Relaxed point defects in Bi2WO6 (C2/m)

Each is one defect in a periodic cell, named by the atoms that it adds and removes. Nearby atoms may have rearranged, and its site needn't be the most stable one. Unless it was free, the lattice is the bulk crystal's, which may come from another functional.

F in place of one O atom (Bi16FO47W8, charge +1), loosely relaxed in r2SCAN:
72
Lattice="-8.1037 -5.7141 -0.0056 -6.3703 1.9047 -8.0675 1.7334 -7.6188 -8.0618" pbc="T T T"
O -6.65 -7.21 -14.756
W -5.211 -7.734 -13.747
W -5.159 -3.971 -13.708
O -4.801 -5.763 -13.534
O -9.616 -11.326 -13.244
O -9.592 -7.689 -13.127
Bi -8.257 -5.746 -12.996
Bi -8.258 -9.509 -12.918
O -6.716 -7.428 -12.174
O -6.684 -4.067 -12.188
O -4.294 -7.842 -12.043
O -4.277 -3.607 -11.995
Bi -2.753 -5.695 -11.286
Bi -10.883 -7.594 -11.242
O -9.509 -9.608 -10.951
O -9.506 -5.633 -11.011
O -6.182 -9.519 -10.684
O -6.15 -1.891 -10.686
W -5.789 -7.505 -10.472
O -5.354 -5.716 -10.468
W -5.835 -3.675 -10.465
O -4.353 -8.054 -9.459
O -12.455 -6.105 -9.468
O -7.244 -11.625 -9.383
O -7.204 -7.41 -9.406
O -7.202 -4.024 -9.39
O -4.372 -3.496 -9.38
O -10.082 -7.676 -9.017
O -2.166 -5.671 -9.04
O -10.245 -3.751 -9.023
Bi -8.969 -9.586 -8.712
Bi -8.947 -1.944 -8.718
Bi -8.923 -5.782 -8.645
Bi -0.818 -7.621 -8.513
Bi -3.835 -9.52 -7.584
Bi -3.81 -1.879 -7.598
Bi -3.779 -5.654 -7.431
Bi -11.866 -3.746 -7.418
O -10.741 -5.647 -7.161
O -2.663 -7.56 -7.148
O -2.476 -3.865 -7.095
O -10.564 -1.949 -7.094
O -5.577 -7.823 -6.774
F -8.418 -4.021 -6.771
O -5.56 -0.265 -6.77
O -5.528 -11.214 -6.711
O -8.419 -7.273 -6.714
O -0.259 -6.075 -6.715
O -5.5 -3.56 -6.684
W -6.976 -7.765 -5.697
O -7.414 -1.937 -5.678
O -7.364 -9.559 -5.649
O -6.697 -5.674 -5.56
W -6.814 -3.875 -5.551
O -3.262 -5.631 -5.169
O -3.193 -1.974 -5.063
Bi -9.991 -5.796 -4.94
Bi -1.891 -3.817 -4.85
O -8.415 -4.012 -4.152
O -8.468 -7.45 -4.116
O -6.018 -7.746 -4.009
O -5.949 -3.595 -3.964
Bi -4.451 -5.726 -3.165
Bi -4.451 -1.806 -3.101
O -3.156 0.07 -3.016
O -3.095 -3.908 -2.877
W -7.527 -7.495 -2.412
O -7.124 -5.689 -2.444
W -7.616 -3.684 -2.39
O -6.141 -3.499 -1.333
O -0.815 -1.689 -1.323
O -3.712 -1.957 -0.908

F in place of one O atom (Bi16FO47W8, atomic moments summing to 0.9 μB), loosely relaxed in r2SCAN:
72
Lattice="-8.1037 -5.7141 -0.0056 -6.3703 1.9047 -8.0675 1.7334 -7.6188 -8.0618" pbc="T T T"
O -6.679 -7.204 -14.757
W -5.189 -7.596 -13.751
W -5.189 -3.806 -13.722
O -4.804 -5.726 -13.551
O -9.618 -11.324 -13.243
O -9.583 -7.689 -13.14
Bi -8.235 -5.738 -13.019
Bi -8.24 -9.505 -12.915
O -6.704 -7.409 -12.187
O -6.695 -4.051 -12.185
O -4.302 -7.84 -12.028
O -4.286 -3.615 -11.992
Bi -2.778 -5.711 -11.298
Bi -10.895 -7.593 -11.235
O -9.507 -9.612 -10.966
O -9.515 -5.642 -11.014
O -6.191 -9.518 -10.655
O -6.168 -1.922 -10.649
W -5.807 -7.63 -10.474
O -5.362 -5.725 -10.446
W -5.82 -3.8 -10.449
O -4.325 -8.044 -9.46
O -12.43 -6.122 -9.462
O -7.272 -11.623 -9.418
O -7.217 -7.385 -9.405
O -7.226 -4.048 -9.387
O -4.38 -3.471 -9.373
O -2.169 -5.664 -9.051
O -10.081 -7.686 -9.027
O -10.271 -3.743 -9.045
Bi -8.953 -9.591 -8.732
Bi -8.927 -5.789 -8.666
Bi -8.946 -1.943 -8.741
Bi -0.807 -7.62 -8.545
Bi -3.825 -9.522 -7.56
Bi -3.797 -1.878 -7.576
Bi -3.766 -5.653 -7.426
Bi -11.871 -3.745 -7.418
O -2.655 -7.553 -7.152
O -10.747 -5.636 -7.153
O -2.453 -3.876 -7.092
O -10.561 -1.956 -7.094
O -5.556 -7.846 -6.765
F -8.419 -4.055 -6.777
O -5.542 -0.258 -6.766
O -5.502 -11.202 -6.705
O -8.472 -7.291 -6.711
O -0.261 -6.107 -6.714
O -5.424 -3.563 -6.622
O -7.373 -9.54 -5.673
W -6.956 -7.602 -5.705
O -7.382 -1.916 -5.688
O -6.682 -5.686 -5.58
W -6.829 -3.773 -5.574
O -3.251 -5.634 -5.166
O -3.186 -1.969 -5.068
Bi -9.986 -5.789 -4.944
Bi -1.859 -3.8 -4.853
O -8.408 -4.012 -4.159
O -8.461 -7.431 -4.12
O -6.044 -7.793 -3.978
O -5.978 -3.605 -3.924
Bi -4.475 -5.734 -3.184
Bi -4.475 -1.819 -3.095
O -3.166 0.068 -3.014
O -3.107 -3.905 -2.888
W -7.541 -7.621 -2.407
O -7.143 -5.714 -2.373
W -7.574 -3.8 -2.394
O -6.137 -3.454 -1.329
O -0.847 -1.716 -1.33
O -3.709 -1.965 -0.918

Zr in place of one Bi atom (Bi15O48W8Zr, charge +1), loosely relaxed in r2SCAN:
72
Lattice="-8.1037 -5.7141 -0.0056 -6.3703 1.9047 -8.0675 1.7334 -7.6188 -8.0618" pbc="T T T"
O -9.148 -9.577 -15.265
O -6.542 -7.951 -14.856
O -11.831 -10.047 -14.77
W -5.166 -3.967 -13.752
W -5.115 -7.731 -13.742
O -5.707 -5.722 -13.656
O -9.589 -7.528 -13.265
Bi -8.247 -9.567 -13.025
Bi -8.241 -5.704 -12.919
O -6.629 -7.913 -12.253
O -6.662 -3.58 -12.215
O -4.268 -7.39 -11.985
O -4.257 -3.988 -12.015
Bi -10.857 -7.635 -11.313
Bi -2.744 -5.668 -11.241
O -9.496 -9.456 -11.105
O -9.5 -5.793 -10.935
O -6.175 -5.7 -10.715
W -5.829 -7.47 -10.496
W -5.788 -3.666 -10.476
O -5.3 -9.552 -10.406
O -5.305 -1.88 -10.407
O -7.242 -7.852 -9.493
O -7.245 -3.579 -9.468
O -7.254 -11.201 -9.441
O -4.41 -7.299 -9.361
O -4.4 -4.239 -9.425
O -12.644 -5.207 -9.212
O -2.191 -9.467 -9.039
O -10.329 -7.548 -9.041
O -1.992 -5.775 -9
O -10.228 -3.871 -8.92
Bi -0.858 -7.663 -8.732
Bi -9.044 -5.752 -8.719
Bi -8.925 -9.531 -8.579
Bi -8.974 -1.921 -8.598
Bi -3.827 -5.703 -7.577
Zr -11.941 -3.82 -7.544
Bi -3.783 -9.443 -7.411
Bi -3.824 -1.884 -7.421
O -2.647 -3.742 -7.151
O -2.443 -7.675 -7.085
O -10.748 -5.663 -7.141
O -8.297 -7.934 -6.759
O -0.155 -5.318 -6.767
O -5.501 -4.044 -6.693
O -8.319 -3.393 -6.699
O -5.454 0.49 -6.671
O -5.47 -7.369 -6.632
W -6.88 -7.789 -5.63
O -7.338 -5.723 -5.609
W -6.932 -3.938 -5.646
O -6.453 -9.575 -5.521
O -6.414 -1.877 -5.534
O -11.366 -3.884 -5.247
O -3.234 -1.803 -5.206
O -3.198 -5.802 -5.05
Bi -10.022 -5.688 -4.906
Bi -1.889 -3.829 -4.905
O -8.395 -7.899 -4.155
O -8.434 -3.576 -4.11
O -6.02 -7.423 -3.855
O -6.012 -3.978 -3.899
Bi -4.484 -5.686 -3.163
Bi -4.504 -1.882 -3.243
O -3.169 -3.721 -2.99
O -3.102 -0.071 -2.94
O -7.983 -5.709 -2.675
W -7.586 -7.458 -2.389
W -7.526 -3.706 -2.362
O -0.916 -2.169 -1.432
O -6.254 -4.386 -1.214

One Bi vacancy (Bi23O72W12, net moment 1 μB), relaxed in r2SCAN:
107
Lattice="0 11.4282 0 -6.3703 -5.7141 -8.0675 -3.4667 11.4282 16.1237" pbc="T T T"
O -5.593 -3.486 -6.775
O -5.472 -0.046 -6.611
W -6.809 3.789 -5.841
O -6.818 5.761 -5.758
W -6.897 0.005 -5.555
O -6.572 2.066 -5.31
O -4.093 5.041 -4.959
O -5.019 4.227 -4.513
O -6.082 7.799 -3.994
O -6.068 -0.015 -3.864
Bi -4.388 1.909 -3.12
Bi -4.626 -2.074 -2.982
O -3.12 0.102 -2.883
O -3.068 7.844 -2.881
O -2.792 3.402 -2.812
O -7.467 1.948 -2.409
W -7.531 7.539 -2.382
W -7.484 3.755 -2.219
O -7.197 5.768 -2.179
O -6.034 8.136 -1.436
O -6.18 -0.128 -1.254
O -5.958 3.738 -1.243
O -3.823 1.859 -0.9
O -3.71 5.635 -0.859
O -3.826 9.588 -0.869
Bi -2.512 3.76 -0.66
Bi -2.587 -0.014 -0.581
Bi -2.583 7.506 -0.605
Bi -5.436 5.583 0.433
Bi -5.565 9.499 0.544
Bi -5.518 1.859 0.605
O -4.337 7.627 0.884
O -4.286 11.419 0.982
O -4.342 3.77 1.056
O -7.385 3.728 1.263
O -7.275 7.459 1.257
O -2.116 1.91 1.423
O -2.001 9.412 1.379
O -7.241 11.596 1.408
O -1.97 6.302 1.5
W -0.567 1.874 2.383
O -0.909 3.934 2.485
O -8.342 9.477 2.613
O -4.848 5.768 2.891
Bi -3.543 7.489 3.024
O -5.004 9.592 2.972
O -4.91 13.23 2.966
Bi -3.654 11.413 3.141
Bi -3.555 3.748 3.207
O -7.974 3.846 3.992
O -2.155 5.904 3.984
O -1.338 9.763 4.049
O -2.107 13.167 4.019
O -7.776 7.461 4.059
O -7.718 11.536 4.172
Bi -6.226 9.521 4.8
Bi -6.159 5.722 4.87
Bi -6.177 13.328 4.937
O -4.88 3.785 4.989
O -4.902 11.452 5.144
O -4.914 7.589 5.158
O -1.425 3.854 5.423
W -9.279 7.699 5.624
O -9.265 13.375 5.579
W -1.274 5.629 5.726
O -8.954 9.49 5.666
W -9.225 11.548 5.704
O -7.841 7.164 6.615
O -7.886 15.553 6.581
O -2.658 9.633 6.684
O -2.667 5.821 6.792
O -7.784 11.512 6.804
O -2.554 13.33 6.759
O -5.551 5.689 7.084
O -5.558 9.536 7.054
O -5.557 13.328 7.129
Bi -4.401 7.621 7.476
Bi -4.349 11.357 7.492
Bi -4.281 15.215 7.676
Bi -7.356 17.079 8.356
Bi -7.266 9.52 8.718
Bi -7.242 13.281 8.677
O -6.108 15.253 8.95
O -6.117 7.568 8.983
O -9.057 15.218 9.011
O -6.008 11.456 9.065
O -3.905 9.542 9.277
O -3.743 13.703 9.406
O -3.722 16.79 9.421
W -2.436 9.357 10.357
W -2.278 13.208 10.409
O -2.639 7.546 10.518
O -2.66 11.412 10.464
W -2.268 16.981 10.507
O -6.698 9.519 10.931
O -6.671 13.304 10.987
Bi -5.363 11.396 11.308
Bi -5.324 15.14 11.35
Bi -5.458 19.163 11.388
O -4.096 9.336 11.947
O -3.865 13.545 11.977
O -3.769 16.964 12.073
O -3.238 11.442 13.29
W -3.021 9.669 13.642
O -4.266 13.347 14.814
O -4.299 17.029 14.797
O -4.379 20.978 14.762
